Relaxed point defects in Ba2ZnCu2Te2O2 (Cmce)

Each is one defect in a periodic cell, named by the atoms that it adds and removes. Nearby atoms may have rearranged, and its site needn't be the most stable one. Unless it was free, the lattice is the bulk crystal's, which may come from another functional.

One interstitial Te atom (Ba16Cu16O16Te17Zn8, charge -2), relaxed in r2SCAN:
73
Lattice="10.1285 -3.0601 -6.1205 10.1285 3.0601 6.1205 0 -12.2406 0" pbc="T T T"
Zn 10.083 -9.221 -5.975
Zn 10.068 -3.279 -5.957
O 10.166 -14.068 -4.817
O 10.131 -7.799 -4.736
O 10.103 -10.862 -4.386
O 10.144 -4.788 -4.381
Zn 10.073 -6.222 -3.196
Te 6.477 -6.008 -3.175
Ba 11.811 -9.23 -3.059
Ba 8.215 -9.09 -3.093
Te 13.59 -12.259 -2.951
Te 13.456 -6.165 -2.994
Ba 8.43 -3.004 -2.971
Ba 11.838 -3.002 -2.99
Te 6.787 -12.249 -2.935
Zn 9.864 -11.973 -2.835
Cu 15.421 -7.369 -1.853
Cu 15.515 -10.997 -1.847
O 9.898 -7.403 -1.776
Cu 4.977 -7.511 -1.655
O 10.133 -1.255 -1.744
Cu 5.057 -10.853 -1.552
Cu 15.129 -4.684 -1.589
Cu 5.032 -1.425 -1.647
O 9.595 -10.519 -1.434
Cu 4.992 -4.666 -1.409
O 10.072 -4.311 -1.28
Cu 15.183 -1.433 -1.345
Zn 9.851 -8.965 -0.189
Ba 8.173 -6.024 -0.193
Te 6.476 -9.139 -0.084
Ba 1.668 -9.249 0.023
Te 15.337 -9.204 -0.014
Ba 18.614 -9.214 -0.044
Ba 11.755 -6.046 0.021
Te 16.821 -5.975 -0.034
Ba 1.803 -3.119 0.008
Ba 18.508 -3.092 -0.023
Te 6.5 -2.986 0.006
Te 16.99 -0.105 0.013
Te 12.307 -9.233 0.12
Te 3.546 -6.196 0.144
Te 13.671 -3.133 0.063
Ba 11.756 -0.161 0.096
Te 3.558 -0.062 0.091
Ba 8.293 0.026 0.142
Zn 10.07 -3.193 0.207
O 9.552 -7.645 1.291
Cu 15.149 -1.359 1.339
O 10.068 -1.771 1.411
Cu 4.983 -10.586 1.518
Cu 15.176 -4.747 1.61
Cu 5.022 -4.456 1.601
Cu 5.105 -7.81 1.687
O 10.123 -4.699 1.736
Cu 5.006 -1.676 1.736
Cu 15.473 -11.014 1.84
Cu 15.438 -7.388 1.83
O 9.949 -11.015 1.877
Zn 9.845 -6.289 2.774
Te 6.715 -6.056 2.852
Ba 8.347 -9.224 2.997
Te 13.595 -6.188 3.118
Ba 8.392 -3.037 3.117
Te 13.643 -0.06 3.109
Te 6.449 0.042 3.108
Ba 11.873 -3.132 3.185
Zn 10.085 -0.036 3.179
Ba 11.807 -9.225 3.269
O 10.108 -7.415 4.268
O 10.165 -1.358 4.459
O 10.156 -4.315 4.869
O 10.167 1.644 4.855

One interstitial Te atom (Ba16Cu16O16Te17Zn8, charge -1, atomic moments summing to 0.7 μB), loosely relaxed in r2SCAN:
73
Lattice="10.1285 -3.0601 -6.1205 10.1285 3.0601 6.1205 0 -12.2406 0" pbc="T T T"
Zn 10.082 -9.219 -5.975
Zn 10.041 -3.266 -5.948
O 10.136 -14.046 -4.821
O 10.127 -7.803 -4.73
O 10.091 -10.869 -4.388
O 10.136 -4.784 -4.373
Zn 10.064 -6.224 -3.192
Te 6.491 -6.005 -3.177
Ba 11.807 -9.235 -3.056
Ba 8.209 -9.089 -3.118
Te 6.787 -12.232 -2.97
Te 13.463 -6.175 -2.99
Ba 8.428 -3.001 -2.968
Ba 11.836 -3.006 -2.993
Te 13.602 -12.254 -2.937
Zn 9.89 -11.979 -2.843
Cu 15.456 -7.357 -1.873
Cu 15.556 -11.006 -1.848
O 9.905 -7.409 -1.765
Cu 4.984 -7.508 -1.67
O 10.127 -1.246 -1.738
Cu 5.064 -10.862 -1.553
Cu 15.136 -4.677 -1.604
Cu 5.045 -1.408 -1.643
O 9.643 -10.484 -1.428
Cu 5.002 -4.669 -1.406
Cu 15.188 -1.451 -1.352
O 10.072 -4.315 -1.281
Zn 9.763 -8.927 -0.234
Ba 8.173 -6.007 -0.18
Ba 18.549 -9.199 -0.054
Te 6.486 -9.137 -0.094
Ba 1.658 -9.249 0.033
Te 15.099 -9.198 -0.038
Ba 11.754 -6.033 0.02
Te 16.812 -5.993 -0.043
Ba 1.798 -3.117 0.011
Ba 18.501 -3.088 -0.028
Te 6.509 -2.982 0.01
Te 16.969 -0.08 0.003
Te 3.556 -6.2 0.137
Te 13.686 -3.145 0.068
Ba 11.773 -0.209 0.102
Te 3.582 -0.052 0.109
Ba 8.308 0.032 0.13
Te 12.264 -9.285 0.165
Zn 10.059 -3.2 0.206
O 9.612 -7.668 1.265
Cu 15.159 -1.365 1.343
O 10.075 -1.78 1.407
Cu 5.007 -10.571 1.536
Cu 15.182 -4.744 1.625
Cu 5.026 -4.463 1.591
Cu 5.107 -7.816 1.679
O 10.117 -4.711 1.735
Cu 15.516 -11.013 1.836
Cu 15.467 -7.381 1.815
Cu 5.024 -1.679 1.753
O 9.969 -11.013 1.866
Zn 9.861 -6.288 2.78
Te 6.719 -6.072 2.879
Ba 8.356 -9.229 2.984
Te 13.608 -6.199 3.119
Ba 8.396 -3.031 3.11
Te 13.668 -0.053 3.105
Te 6.476 0.043 3.109
Ba 11.873 -3.143 3.191
Zn 10.093 -0.037 3.17
Ba 11.816 -9.226 3.342
O 10.078 -7.408 4.278
O 10.17 -1.355 4.455
O 10.135 -4.327 4.88
O 10.152 1.655 4.867

One interstitial Ba atom (Ba17Cu16O16Te16Zn8, charge +2), loosely relaxed in r2SCAN:
73
Lattice="10.1285 -3.0601 -6.1205 10.1285 3.0601 6.1205 0 -12.2406 0" pbc="T T T"
Zn 9.914 -3.401 -5.891
O 10.221 -14.104 -4.851
O 10.181 -7.931 -4.779
O 10.181 -4.815 -4.407
O 10.252 -10.96 -4.264
Te 6.752 -12.315 -3.183
Ba 8.369 -9.208 -3.078
Te 6.568 -6.287 -3.09
Ba 11.919 -2.918 -3.057
Zn 10.151 -5.984 -2.978
Te 13.547 -6.025 -3.047
Ba 8.409 -3.084 -3.006
Te 13.861 -11.988 -2.858
Ba 11.745 -9.085 -2.895
Zn 10.179 -12.074 -2.785
Cu 15.542 -7.29 -2.258
Cu 4.988 -10.993 -1.781
O 10.117 -7.376 -1.774
O 10.188 -1.328 -1.687
Cu 5.144 -4.654 -1.589
Cu 15.332 -1.517 -1.593
Cu 5.103 -7.675 -1.444
Cu 15.223 -4.702 -1.415
O 10.166 -4.376 -1.399
Cu 5.178 -1.439 -1.431
O 10.071 -10.545 -1.234
Ba 15.629 -10.113 -0.575
Te 6.665 -9.461 -0.143
Ba 8.368 -6.249 -0.148
Te 6.702 -3.115 -0.07
Ba 18.885 -9.201 0.03
Te 16.6 -6.463 -0.033
Zn 0.225 -6.135 0.03
Ba 11.88 -5.961 0.018
Ba 18.498 -3.432 0.033
Ba 1.773 -3.075 0.049
Zn 10.152 -3.122 -0.012
Te 13.76 -3.002 -0.009
Ba 1.864 -9.238 0.083
Te 3.6 -6.105 0.075
Te 17.08 -0.499 0.137
Ba 8.381 -0.113 0.081
Te 3.665 0.02 0.13
Ba 11.865 -0.079 0.172
Zn 10.149 -9.384 0.31
Te 12.967 -9.028 0.439
Cu 4.863 -8.27 1.008
O 10.186 -1.809 1.296
O 9.863 -7.843 1.408
Cu 15.165 -4.777 1.382
Cu 4.969 -4.266 1.378
Cu 5.146 -1.679 1.485
Cu 15.049 -7.605 1.739
O 10.226 -4.768 1.689
Cu 15.201 -1.559 1.695
O 10.044 -10.93 1.808
Cu 5.123 -10.691 1.76
Cu 14.508 -9.96 2.377
Cu 4.64 -6.422 2.455
Zn 10.104 -6.26 2.828
Te 7.025 -6.01 2.935
Ba 8.253 -9.263 3.065
Ba 11.974 -3.063 3.064
Ba 8.587 -3.027 3.057
Te 6.603 -0.158 3.093
Te 13.632 -6.057 3.17
Te 13.708 0.009 3.151
Zn 10.126 0.141 3.284
Ba 11.696 -9.104 3.461
O 10.104 -7.354 4.338
O 10.238 -1.363 4.405
O 10.09 1.58 4.826
O 10.343 -4.37 4.876

One interstitial Ba atom (Ba17Cu16O16Te16Zn8, charge +1, atomic moments summing to 0.5 μB), loosely relaxed in r2SCAN:
73
Lattice="10.1285 -3.0601 -6.1205 10.1285 3.0601 6.1205 0 -12.2406 0" pbc="T T T"
Zn 10.356 -9.297 -5.965
Zn 9.908 -3.406 -5.897
O 10.231 -14.097 -4.878
O 10.178 -7.917 -4.772
O 10.154 -4.811 -4.424
O 10.268 -10.906 -4.322
Te 6.773 -12.31 -3.19
Ba 8.417 -9.18 -3.061
Te 6.557 -6.297 -3.104
Te 13.521 -5.89 -3.086
Zn 10.191 -5.957 -2.974
Ba 8.439 -3.062 -3.002
Ba 11.902 -2.862 -3.048
Te 13.87 -12.047 -2.866
Ba 11.804 -9.04 -2.866
Zn 10.206 -12.001 -2.82
Cu 15.358 -7.385 -2.21
Cu 4.988 -10.994 -1.787
O 10.141 -7.351 -1.765
O 10.184 -1.26 -1.747
Cu 5.133 -4.68 -1.585
Cu 15.317 -1.575 -1.574
Cu 5.097 -7.648 -1.406
Cu 15.22 -4.688 -1.415
O 10.17 -4.381 -1.396
Cu 5.2 -1.445 -1.418
O 10.077 -10.528 -1.258
Ba 15.596 -10.121 -0.614
Ba 8.354 -6.282 -0.166
Te 6.638 -9.465 -0.141
Te 16.564 -6.499 -0.066
Te 6.704 -3.147 -0.066
Ba 18.897 -9.234 -0.001
Ba 11.913 -6.01 0.007
Ba 18.504 -3.441 0.023
Ba 1.75 -3.093 0.029
Te 13.759 -3.026 0.027
Ba 8.403 -0.139 0.047
Ba 1.892 -9.237 0.075
Te 3.614 -6.106 0.128
Zn 10.134 -3.273 0.122
Te 17.084 -0.501 0.127
Te 3.647 0.024 0.096
Ba 11.848 -0.122 0.151
Zn 10.181 -9.402 0.309
Te 12.972 -9.064 0.47
Cu 4.972 -8.17 1.122
O 10.164 -1.825 1.293
O 9.884 -7.848 1.385
Cu 15.173 -4.804 1.372
Cu 4.918 -4.207 1.401
Cu 5.16 -1.636 1.426
Cu 5.102 -10.705 1.747
O 10.252 -4.754 1.653
Cu 15.206 -1.541 1.685
O 10.03 -10.931 1.777
Cu 15.067 -7.612 1.757
Cu 14.531 -9.973 2.389
Cu 4.614 -6.332 2.591
Zn 10.024 -6.282 2.773
Te 7.1 -6.022 2.868
Ba 8.244 -9.269 3.049
Ba 11.949 -3.057 3.112
Ba 8.56 -3.035 3.094
Te 6.616 -0.163 3.082
Te 13.644 -6.041 3.168
Te 13.715 -0.002 3.162
Zn 10.09 0.147 3.254
Ba 11.693 -9.102 3.463
O 10.143 -7.34 4.321
O 10.217 -1.338 4.376
O 10.079 1.587 4.808
O 10.337 -4.36 4.889

One interstitial Cu atom (Ba16Cu17O16Te16Zn8, charge +1), relaxed in r2SCAN:
73
Lattice="10.1285 -3.0601 -6.1205 10.1285 3.0601 6.1205 0 -12.2406 0" pbc="T T T"
Zn 10.125 -3.252 -5.997
O 10.177 -14.056 -4.824
O 10.133 -7.827 -4.791
O 10.108 -4.792 -4.459
O 10.184 -10.914 -4.306
Zn 10.129 -6.191 -3.222
Te 13.559 -5.971 -3.224
Te 13.653 -12.176 -3.094
Ba 11.912 -9.134 -3.074
Ba 11.865 -2.981 -3.074
Te 6.605 -12.326 -2.976
Ba 8.4 -9.21 -2.977
Te 6.602 -6.228 -2.998
Ba 8.381 -3.097 -3.001
Zn 10.151 -12.124 -2.894
Cu 15.519 -7.013 -2.167
O 10.143 -7.394 -1.814
Cu 5.092 -10.576 -1.655
Cu 5.112 -4.464 -1.661
O 10.109 -1.313 -1.707
Cu 15.226 -1.421 -1.647
Cu 5.06 -7.817 -1.431
Cu 15.194 -4.637 -1.429
Cu 5.086 -1.662 -1.365
Cu 15.086 -10.923 -1.323
O 10.1 -10.536 -1.279
O 10.128 -4.344 -1.32
Cu 15.691 -8.689 -0.484
Te 3.557 -6.07 -0.082
Ba 11.873 -6.068 -0.103
Ba 1.797 -3.054 -0.101
Te 13.687 -3.007 -0.071
Te 3.583 -12.167 -0.047
Ba 1.829 -9.16 -0.026
Ba 8.405 -6.191 -0.026
Zn 0.089 -6.086 0.03
Zn 10.111 -3.06 0.006
Ba 18.476 -3.142 0.013
Ba 11.867 -0.072 0.028
Te 6.582 -9.259 0.108
Ba 18.731 -9.258 0.065
Te 13.332 -9.223 0.073
Te 16.675 -6.264 0.072
Te 6.636 -3.168 0.085
Ba 8.327 -0.071 0.058
Te 16.725 -0.087 0.103
Zn 10.116 -9.36 0.191
Cu 15.248 -10.512 1.339
O 10.094 -7.871 1.34
O 10.137 -1.764 1.336
Cu 5.07 -7.544 1.438
Cu 15.203 -4.507 1.421
Cu 5.139 -1.423 1.387
Cu 5.047 -4.707 1.565
O 10.083 -10.903 1.746
Cu 5.058 -10.839 1.707
O 10.142 -4.825 1.72
Cu 15.181 -1.695 1.667
Cu 15.086 -7.843 1.756
Zn 10.189 -6.238 2.916
Te 13.64 -6.062 2.977
Ba 11.933 -3.04 3.032
Te 13.721 0.087 2.979
Ba 8.347 -9.19 3.149
Ba 8.499 -3.126 3.103
Te 6.626 -0.09 3.138
Zn 10.09 0.051 3.108
Ba 11.872 -9.16 3.154
Te 6.533 -6.18 3.196
O 10.165 -7.417 4.337
O 10.157 -1.314 4.376
O 10.103 1.694 4.785
O 10.218 -4.339 4.866

One interstitial Zn atom (Ba16Cu16O16Te16Zn9, charge +2), relaxed in r2SCAN:
73
Lattice="10.1285 -3.0601 -6.1205 10.1285 3.0601 6.1205 0 -12.2406 0" pbc="T T T"
Zn 10.075 -3.182 -6.004
O 10.145 -8.086 -5.015
O 10.023 -13.996 -4.777
O 10.145 -4.786 -4.435
O 9.875 -10.986 -4.307
Zn 9.863 -12.474 -3.19
Te 13.594 -12.146 -3.184
Ba 11.755 -9.137 -3.07
Te 13.676 -6.042 -3.096
Ba 11.906 -2.996 -3.125
Te 6.557 -6.231 -2.957
Ba 8.227 -3.159 -3.042
Te 6.601 -12.381 -2.94
Zn 10.129 -5.909 -2.927
Ba 8.278 -9.218 -2.678
O 10.106 -7.38 -1.8
Cu 15.184 -1.384 -1.768
Cu 5.106 -10.558 -1.658
Cu 15.217 -7.57 -1.691
Cu 5.091 -4.376 -1.747
O 10.06 -1.408 -1.746
Cu 15.136 -10.892 -1.413
Cu 5.029 -7.857 -1.388
Cu 15.28 -4.795 -1.413
O 10.099 -4.417 -1.407
Cu 5.047 -1.671 -1.379
O 10.09 -10.468 -1.197
Zn 0.952 -5.664 -0.526
Te 3.54 -5.982 -0.196
Zn 10.072 -2.952 -0.236
Te 13.737 -3.024 -0.192
Ba 11.882 -12.21 -0.103
Te 3.593 -12.098 -0.051
Ba 18.301 -9.494 -0.057
Ba 1.63 -9.125 -0.078
Te 13.667 -9.111 -0.09
Ba 11.883 -6.125 -0.052
Ba 8.35 -6.169 0.042
Ba 1.948 -2.815 0.023
Te 6.551 -3.176 0.101
Ba 18.585 -3.202 0.064
Te 16.649 -0.2 0.07
Ba 8.348 -0.062 0.097
Te 6.51 -9.264 0.205
Te 16.684 -6.323 0.184
Zn 10.163 -9.32 0.255
Zn 19.267 -6.64 0.528
O 10.145 -1.793 1.215
Cu 15.198 -10.612 1.372
O 10.137 -7.845 1.398
Cu 4.946 -7.5 1.399
Cu 15.221 -4.445 1.389
Cu 5.093 -1.392 1.438
Cu 15.122 -7.914 1.749
Cu 4.982 -4.733 1.684
Cu 15.126 -1.733 1.669
Cu 5.054 -10.896 1.775
O 10.168 -10.864 1.767
O 10.128 -4.873 1.765
Ba 11.963 -3.064 2.683
Zn 10.104 -6.331 2.909
Te 13.634 0.102 2.933
Te 13.684 -6.053 2.959
Ba 11.962 -9.111 3.102
Te 6.536 -6.245 3.091
Ba 8.47 -3.149 3.071
Ba 8.349 -9.271 3.167
Te 6.645 -0.138 3.188
Zn 10.35 0.142 3.152
O 10.354 -1.309 4.306
O 10.078 -7.445 4.399
O 10.183 1.706 4.822
O 10.077 -4.209 5.011

O in place of one Ba atom (Ba15Cu16O17Te16Zn8, charge -2), loosely relaxed in r2SCAN:
72
Lattice="10.1285 -3.0601 -6.1205 10.1285 3.0601 6.1205 0 -12.2406 0" pbc="T T T"
Zn 10.049 -9.358 -5.83
O 10.109 -14.036 -4.862
O 10.113 -7.853 -4.733
O 10.14 -4.866 -4.414
O 10.073 -10.913 -4.291
Zn 10.125 -6.284 -3.233
Te 6.63 -6.065 -3.18
Ba 8.413 -3.061 -3.166
Te 6.706 -12.259 -3.121
Ba 11.85 -3.173 -3.056
Te 13.753 -6.22 -3.003
Te 13.603 -12.358 -2.912
Ba 11.94 -9.191 -2.945
Ba 8.365 -9.181 -2.801
Zn 10.006 -12.052 -2.732
O 10.199 -7.402 -1.768
O 10.23 -1.431 -1.78
Cu 15.163 -10.582 -1.659
Cu 4.98 -7.395 -1.744
Cu 15.269 -4.453 -1.677
Cu 5.046 -11.067 -1.57
Cu 5.102 -1.47 -1.648
Cu 15.284 -1.798 -1.545
O 10.311 -10.516 -1.393
Cu 15.271 -7.815 -1.386
Cu 5.191 -4.722 -1.35
O 10.095 -4.312 -1.265
Te 16.747 -12.228 -0.173
Zn 9.942 -2.761 -0.199
Te 6.096 -9.153 -0.127
Ba 8.438 -6.135 -0.065
Ba 1.683 -3.115 -0.082
Ba 18.507 -3.055 -0.147
Te 6.734 -2.966 -0.106
Ba 18.49 -9.197 -0.026
Ba 11.868 -6.15 -0.003
Te 16.769 -6.084 -0.028
Ba 11.749 -0.067 0.034
Ba 1.714 -9.252 0.108
Te 13.726 -9.286 0.11
O 8.068 -8.882 0.096
Te 3.5 -6.159 0.081
Te 13.719 -3.168 0.056
Te 3.536 -0.134 0.086
Zn 10.005 -9.485 0.211
Cu 5.134 -4.456 1.317
Cu 15.2 -1.411 1.327
O 10.343 -7.927 1.405
O 10.229 -1.825 1.417
Cu 15.245 -7.585 1.479
Cu 15.285 -10.92 1.631
Cu 5.015 -10.728 1.609
Cu 5.132 -1.752 1.566
O 10.243 -10.876 1.734
Cu 15.196 -4.771 1.668
Cu 4.962 -7.754 1.752
O 10.14 -4.947 1.844
Zn 9.951 -0.223 2.72
Te 6.707 -0.036 2.842
Ba 8.351 -9.263 2.899
Zn 10.192 -6.452 2.917
Te 6.611 -6.119 2.942
Ba 8.411 -3.164 3.042
Ba 11.93 -9.347 3.118
Ba 11.818 -3.193 3.124
Te 13.743 -0.157 3.131
Te 13.657 -6.247 3.162
O 10.054 -1.293 4.274
O 10.125 -7.54 4.432
O 10.103 1.726 4.779
O 10.127 -4.39 4.964
Zn 10.076 -9.11 5.971

O in place of one Ba atom (Ba15Cu16O17Te16Zn8, charge -4), loosely relaxed in r2SCAN:
72
Lattice="10.1285 -3.0601 -6.1205 10.1285 3.0601 6.1205 0 -12.2406 0" pbc="T T T"
Zn 10.121 -3.207 -5.811
O 10.211 -13.816 -4.965
O 10.129 -7.922 -4.847
O 10.121 -10.881 -4.572
O 10.262 -4.724 -4.357
Zn 10.244 -12.351 -3.479
Te 13.757 -12.201 -3.153
Ba 11.828 -9.208 -3.178
Ba 8.357 -9.14 -3.177
Ba 12.047 -3.017 -3.079
Te 13.574 -6.16 -2.955
Te 6.58 -6.112 -3.002
Te 6.635 -12.145 -2.936
Zn 10.249 -5.829 -2.828
Ba 8.364 -2.846 -2.37
O 10.445 -1.35 -2.183
Cu 4.854 -4.497 -1.839
Cu 4.888 -1.576 -1.814
O 10.023 -7.338 -1.73
Cu 15.285 -10.887 -1.47
O 10.088 -10.183 -1.547
Cu 15.145 -7.773 -1.521
Cu 15.108 -4.497 -1.505
Cu 5.194 -7.814 -1.374
Cu 5.166 -10.568 -1.349
O 10.405 -4.469 -1.314
Cu 15.221 -1.303 -1.334
Zn 10.013 -8.878 -0.257
Ba 1.789 -9.209 -0.177
Te 16.748 -6.113 -0.161
Te 3.529 -12.219 -0.105
Te 13.599 -9.337 -0.094
Ba 18.509 -9.165 -0.035
Te 3.549 -6.222 -0.018
Ba 8.349 -6.004 0.034
Ba 1.888 -3.076 0.03
Te 13.558 -2.972 -0.015
O 8.776 -2.264 0.025
Ba 10.343 -0.041 -0.046
Te 6.857 -9.216 0.069
Ba 11.967 -6.185 0.08
Te 5.914 -3.153 0.11
Ba 18.602 -3.038 0.068
Zn 10.384 -3.223 0.278
Te 16.792 0.04 0.271
Cu 15.291 -7.872 1.281
O 10.124 -7.815 1.251
Cu 15.277 -4.46 1.295
Cu 5.083 -10.703 1.364
Cu 5.213 -7.673 1.455
O 10.188 -4.765 1.634
Cu 15.159 -1.635 1.553
Cu 15.224 -10.492 1.661
Cu 4.916 -1.314 1.736
Cu 4.879 -4.867 1.798
O 10.658 -1.788 1.863
O 10.119 -10.863 2.141
Ba 8.341 -2.758 2.594
Te 13.475 0.035 2.788
Ba 11.818 -9.149 3.025
Te 13.907 -6.169 2.957
Te 6.681 -6.141 3.112
Zn 10.012 -5.861 3.139
Zn 10.447 -0.197 3.097
Ba 8.437 -9.234 3.173
Ba 12.123 -3.188 3.167
Te 6.501 0.134 3.162
O 10.127 -7.331 4.255
O 10.192 -1.31 4.62
O 10.151 -4.397 4.652
O 10.163 1.772 4.985
Zn 10.089 -2.946 5.884

O in place of one Ba atom (Ba15Cu16O17Te16Zn8, charge -3, atomic moments summing to 0.8 μB), relaxed in r2SCAN:
72
Lattice="10.1285 -3.0601 -6.1205 10.1285 3.0601 6.1205 0 -12.2406 0" pbc="T T T"
Zn 10.042 -9.38 -5.774
O 10.122 -14.047 -4.872
O 10.126 -7.834 -4.735
O 10.112 -4.866 -4.407
O 10.11 -10.921 -4.297
Zn 10.104 -6.299 -3.245
Ba 8.407 -3.064 -3.181
Te 6.67 -12.279 -3.126
Te 6.632 -6.102 -3.141
Ba 11.828 -3.169 -3.062
Ba 11.94 -9.16 -2.964
Te 13.783 -6.194 -3.016
Te 13.575 -12.346 -2.895
Zn 10.089 -12.058 -2.747
Ba 8.316 -9.213 -2.602
O 10.25 -7.392 -1.774
O 10.217 -1.437 -1.782
Cu 4.905 -11.06 -1.69
Cu 4.927 -7.442 -1.723
Cu 15.158 -10.583 -1.64
Cu 15.297 -4.486 -1.62
Cu 15.277 -1.803 -1.627
Cu 5.096 -1.465 -1.608
O 10.398 -10.541 -1.402
Cu 15.28 -7.771 -1.357
Cu 5.205 -4.727 -1.352
O 10.085 -4.303 -1.267
Te 16.768 -12.247 -0.21
Zn 9.894 -2.757 -0.198
Te 5.896 -9.25 -0.058
Ba 1.658 -3.115 -0.095
Ba 18.511 -3.061 -0.137
Te 6.752 -2.974 -0.105
Ba 18.543 -9.206 -0.021
Ba 8.426 -6.17 -0.038
Ba 11.864 -6.111 -0.033
Te 16.793 -6.102 0.036
Te 13.739 -3.137 0.045
Te 13.713 -9.266 0.094
Ba 1.788 -9.247 0.089
O 8.275 -8.781 0.061
Te 3.473 -6.109 0.066
Te 3.483 -0.166 0.064
Ba 11.753 -0.078 0.052
Zn 10.087 -9.453 0.196
Cu 5.145 -4.456 1.313
Cu 15.244 -1.412 1.346
O 10.488 -7.899 1.445
O 10.205 -1.819 1.414
Cu 15.227 -7.603 1.514
Cu 5.131 -1.714 1.507
Cu 15.283 -10.934 1.552
Cu 4.897 -10.885 1.742
O 10.257 -10.878 1.724
Cu 15.197 -4.745 1.666
Cu 4.884 -7.674 1.77
O 10.12 -4.929 1.858
Ba 8.306 -9.252 2.748
Zn 9.915 -0.209 2.717
Zn 10.282 -6.462 2.901
Te 6.733 -0.086 2.858
Te 6.594 -6.106 2.968
Ba 11.926 -9.365 3.117
Te 13.572 -6.213 3.07
Ba 8.417 -3.187 3.076
Ba 11.809 -3.163 3.12
Te 13.77 -0.15 3.121
O 10.05 -1.285 4.263
O 10.162 -7.523 4.447
O 10.094 1.715 4.766
O 10.139 -4.371 4.98
Zn 10.074 -9.091 5.925

O in place of one Cu atom (Ba16Cu15O17Te16Zn8, charge +1), loosely relaxed in r2SCAN:
72
Lattice="10.1285 -3.0601 -6.1205 10.1285 3.0601 6.1205 0 -12.2406 0" pbc="T T T"
O 10.142 -13.974 -4.819
O 10.127 -7.862 -4.797
O 10.21 -10.946 -4.376
O 10.142 -4.816 -4.364
Te 14.152 -12.416 -3.166
Zn 10.072 -12.291 -3.128
Te 6.608 -12.225 -3.094
Ba 8.389 -9.179 -3.085
Ba 11.895 -9.226 -3.089
Zn 10.151 -6.169 -3.09
Te 13.656 -6.159 -3.066
Te 6.57 -6.111 -3.077
Ba 11.891 -3.077 -3.087
Ba 8.395 -3.081 -3.035
O 10.136 -7.472 -1.76
O 10.178 -1.303 -1.789
Cu 5.052 -10.675 -1.553
Cu 5.035 -7.612 -1.605
Cu 5.05 -4.525 -1.58
Cu 5.041 -1.569 -1.627
Cu 15.144 -10.703 -1.525
Cu 15.176 -7.668 -1.481
Cu 15.09 -4.597 -1.44
O 10.101 -10.492 -1.316
O 10.122 -4.391 -1.306
Cu 15.217 -1.698 -1.16
Te 6.498 -9.136 -0.069
Te 3.484 -6.077 -0.054
Te 3.603 -12.24 -0.033
Ba 8.335 -12.234 -0.001
Te 16.747 -12.217 0.039
Ba 1.788 -9.194 -0.016
Te 13.651 -9.223 -0.017
Ba 18.531 -9.151 -0.04
Zn 10.11 -9.145 -0.044
Ba 11.863 -6.16 -0.031
Ba 8.341 -6.117 -0.027
Te 16.701 -6.074 -0.025
Te 6.569 -3.051 -0.01
Ba 1.778 -3.01 -0.01
Ba 18.521 -3.028 0.011
Ba 11.821 -0.017 -0.035
Zn 10.122 -3.136 0.063
Te 13.517 -3.126 0.067
O 10.103 -7.865 1.302
O 10.08 -1.754 1.307
Cu 5.105 -7.484 1.38
Cu 15.186 -7.676 1.485
Cu 5.067 -4.646 1.496
Cu 15.16 -4.598 1.54
Cu 15.165 -1.585 1.479
Cu 5.024 -1.524 1.535
Cu 15.186 -10.702 1.564
O 10.083 -10.961 1.744
O 10.104 -4.804 1.734
O 5.8 -10.279 2.235
Ba 8.336 -9.203 3.032
Zn 10.125 -6.155 3.018
Te 13.632 -6.148 3.022
Ba 8.343 -3.057 3.037
Te 13.621 -0.031 2.998
Ba 11.861 -9.208 3.06
Te 6.604 -6.102 3.066
Ba 11.851 -3.082 3.078
Te 6.373 0.029 3.092
Zn 10.132 -0.013 3.065
O 10.139 -7.429 4.371
O 10.089 -1.315 4.385
O 10.105 -4.347 4.804
O 10.104 1.752 4.802
Zn 10.128 -9.145 6.087
Zn 10.133 -2.995 6.073

O in place of one Cu atom (Ba16Cu15O17Te16Zn8, charge -1), loosely relaxed in r2SCAN:
72
Lattice="10.1285 -3.0601 -6.1205 10.1285 3.0601 6.1205 0 -12.2406 0" pbc="T T T"
Zn 10.155 -9.388 -5.975
O 10.071 -14.003 -4.88
O 10.124 -7.922 -4.839
O 10.165 -10.871 -4.413
O 10.178 -4.827 -4.359
Te 6.698 -12.265 -3.145
Ba 8.381 -9.101 -3.057
Te 6.594 -6.124 -3.117
Ba 8.537 -3.058 -3.118
Ba 11.999 -2.908 -3.061
Ba 11.938 -9.087 -2.99
Zn 10.133 -12.046 -2.948
Te 13.798 -12.045 -2.886
Zn 10.207 -5.977 -2.904
Te 13.687 -6.022 -2.948
Cu 5.54 -2.033 -2.035
O 10.157 -1.263 -1.79
Cu 5.132 -10.785 -1.673
O 10.16 -7.427 -1.74
Cu 5.033 -4.623 -1.676
Cu 15.171 -7.747 -1.566
Cu 15.169 -1.618 -1.547
O 10.113 -10.525 -1.379
Cu 5.123 -7.468 -1.394
Cu 15.242 -10.498 -1.333
O 10.155 -4.454 -1.3
Cu 15.251 -4.457 -1.342
Te 3.841 -0.244 -0.231
Te 6.552 -9.245 -0.06
Te 6.681 -3.208 -0.052
Zn 10.054 -9.296 0.027
Ba 18.52 -9.231 -0.007
Ba 8.375 -6.232 0.012
Te 16.725 -6.205 0
Ba 18.507 -3.135 -0.004
Ba 8.304 -0.086 -0.007
Te 16.764 -0.059 -0.031
Ba 11.859 -0.015 -0.006
Ba 11.896 -6.14 0.109
Te 3.53 -6.005 0.066
Zn 10.13 -3.195 0.075
Ba 1.703 -3.059 0.068
Te 13.647 -3.016 0.116
Ba 1.891 -9.225 0.168
Te 13.689 -9.099 0.172
O 3.059 -11.251 1.039
O 10.087 -7.926 1.271
O 10.099 -1.783 1.272
Cu 5.088 -7.668 1.419
Cu 5.166 -1.696 1.442
Cu 15.239 -10.845 1.484
Cu 15.2 -4.694 1.482
Cu 15.181 -1.388 1.63
O 10.061 -10.903 1.678
Cu 15.184 -7.512 1.742
Cu 5.054 -4.461 1.654
O 10.153 -4.789 1.765
Ba 8.252 -9.16 2.992
Te 6.63 -6.097 3.033
Te 6.537 -0.032 3.026
Ba 11.807 -9.083 3.055
Ba 8.35 -2.991 3.073
Ba 11.859 -2.977 3.116
Zn 10.04 0.141 3.107
Te 13.547 0.071 3.076
Te 13.647 -6.008 3.192
Zn 10.13 -5.932 3.26
O 10.129 -1.246 4.325
O 10.109 -7.443 4.376
O 10.08 1.75 4.744
O 10.103 -4.397 4.764
Zn 10.058 -9.116 5.993
